Relaxed crystal structures

Cs3LuF6 (P21/c), relaxed in r2SCAN:
{"group": "P2_1/n", "cell": {"a": 6.852, "b": 7.03, "c": 9.697, "beta": 89.8}, "sites": [["Lu", "2a", 0, 0, 0], ["Cs", "2d", 0, 0, 0.5], ["Cs", "4e", 0.512, 0.961, 0.2486], ["F", "4e", 0.0912, 0.044, 0.2081], ["F", "4e", 0.7515, 0.1755, 0.0391], ["F", "4e", 0.1681, 0.2435, 0.9396]]}

Tl3AlF6 (C2/m), relaxed in r2SCAN:
{"group": "C2/m", "cell": {"a": 10.324, "b": 5.877, "c": 6.658, "beta": 121.59}, "sites": [["Tl", "2a", 0, 0, 0], ["Tl", "4i", 0.2382, 0, 0.7284], ["Al", "2d", 0, 0.5, 0.5], ["F", "4i", 0.3103, 0, 0.2419], ["F", "8j", 0.0574, 0.2793, 0.3691]]}

Li3BiF6 (Pmn21), relaxed in r2SCAN:
{"group": "Pmn2_1", "cell": {"a": 7.12, "b": 6.1, "c": 5.094}, "sites": [["Bi", "2a", 0, 0.8544, 0.983], ["Li", "2a", 0, 0.2756, 0.4923], ["Li", "4b", 0.2641, 0.6811, 0.4853], ["F", "2a", 0, 0.2147, 0.1362], ["F", "2a", 0, 0.7062, 0.3801], ["F", "4b", 0.1927, 0.1053, 0.6811], ["F", "4b", 0.1936, 0.5864, 0.8289]]}

Li3LuF6 (Pmn21), relaxed in r2SCAN:
{"group": "Pmn2_1", "cell": {"a": 6.994, "b": 5.76, "c": 5.003}, "sites": [["Lu", "2a", 0, 0.8649, 0.983], ["Li", "2a", 0, 0.2806, 0.4955], ["Li", "4b", 0.2572, 0.6878, 0.4929], ["F", "2a", 0, 0.2128, 0.1359], ["F", "2a", 0, 0.7026, 0.3712], ["F", "4b", 0.1888, 0.0764, 0.6957], ["F", "4b", 0.1908, 0.5995, 0.8453]]}

Li3BiF6 (Cc), relaxed in r2SCAN:
{"group": "Cc", "cell": {"a": 3.982, "b": 25.298, "c": 4.106, "beta": 88.66}, "sites": [["Bi", "4a", 0.985, 0.1861, 0.22], ["Li", "4a", 0.0725, 0.0382, 0.8344], ["Li", "4a", 0.5761, 0.0403, 0.3246], ["Li", "4a", 0.5545, 0.1141, 0.7978], ["F", "4a", 0.0761, 0.0376, 0.333], ["F", "4a", 0.5738, 0.041, 0.8292], ["F", "4a", 0.0745, 0.1232, 0.846], ["F", "4a", 0.5894, 0.1237, 0.3382], ["F", "4a", 0.5931, 0.1875, 0.872], ["F", "4a", 0.0785, 0.2511, 0.8492]]}

Li3LuF6 (Cmc21), relaxed in r2SCAN:
{"group": "Cmc2_1", "cell": {"a": 3.307, "b": 27.476, "c": 4.784}, "sites": [["Li", "4a", 0, 0.0329, 0], ["Li", "4a", 0, 0.3767, 0.4575], ["Li", "4a", 0, 0.4398, 0.9918], ["Lu", "4a", 0, 0.1928, 0.3787], ["F", "4a", 0, 0.033, 0.3938], ["F", "4a", 0, 0.125, 0.1468], ["F", "4a", 0, 0.263, 0.0847], ["F", "4a", 0, 0.3066, 0.5904], ["F", "4a", 0, 0.3539, 0.0766], ["F", "4a", 0, 0.4428, 0.3781]]}

Li3BiF6 (Cmc21), relaxed in r2SCAN:
{"group": "Cmc2_1", "cell": {"a": 3.846, "b": 25.091, "c": 4.323}, "sites": [["Bi", "4a", 0, 0.1856, 0.22], ["Li", "4a", 0, 0.0372, 0.8734], ["Li", "4a", 0.5, 0.0422, 0.34], ["Li", "4a", 0.5, 0.1149, 0.7934], ["F", "4a", 0, 0.038, 0.3389], ["F", "4a", 0.5, 0.0415, 0.8454], ["F", "4a", 0, 0.1227, 0.8663], ["F", "4a", 0.5, 0.1252, 0.3684], ["F", "4a", 0.5, 0.1878, 0.9234], ["F", "4a", 0, 0.2541, 0.8993]]}

Li3BiF6 (P-1), relaxed in r2SCAN:
{"group": "P-1", "cell": {"a": 3.972, "b": 13.017, "c": 4.039, "alpha": 89.26, "beta": 88.78, "gamma": 80.92}, "sites": [["Bi", "2i", 0.7189, 0.3693, 0.1342], ["Li", "2i", 0.9578, 0.0756, 0.7486], ["Li", "2i", 0.462, 0.0797, 0.2445], ["Li", "2i", 0.3623, 0.2263, 0.7178], ["F", "2i", 0.9644, 0.0742, 0.2486], ["F", "2i", 0.4559, 0.0816, 0.7465], ["F", "2i", 0.8719, 0.2451, 0.7565], ["F", "2i", 0.388, 0.2452, 0.2483], ["F", "2i", 0.3242, 0.3717, 0.7753], ["F", "2i", 0.7397, 0.5003, 0.756]]}

Li3BiF6 (P21/m), relaxed in r2SCAN:
{"group": "P2_1/m", "cell": {"a": 6.291, "b": 7.118, "c": 5.117, "beta": 104.06}, "sites": [["Bi", "2e", 0.1458, 0.25, 0.5007], ["Li", "2e", 0.6904, 0.25, 0.6708], ["Li", "2a", 0, 0, 0], ["Li", "2b", 0.5, 0, 0], ["F", "2e", 0.9775, 0.25, 0.868], ["F", "2e", 0.4571, 0.25, 0.8291], ["F", "4f", 0.8298, 0.446, 0.2858], ["F", "4f", 0.3025, 0.4584, 0.2588]]}

Tl3AlF6 (C2/m), relaxed in PBE0:
{"group": "C2/m", "cell": {"a": 10.506, "b": 5.995, "c": 6.725, "beta": 121.74}, "sites": [["Tl", "2a", 0, 0, 0], ["Tl", "4i", 0.235, 0, 0.718], ["Al", "2d", 0, 0.5, 0.5], ["F", "4i", 0.3108, 0, 0.2483], ["F", "8j", 0.0532, 0.2833, 0.3656]]}
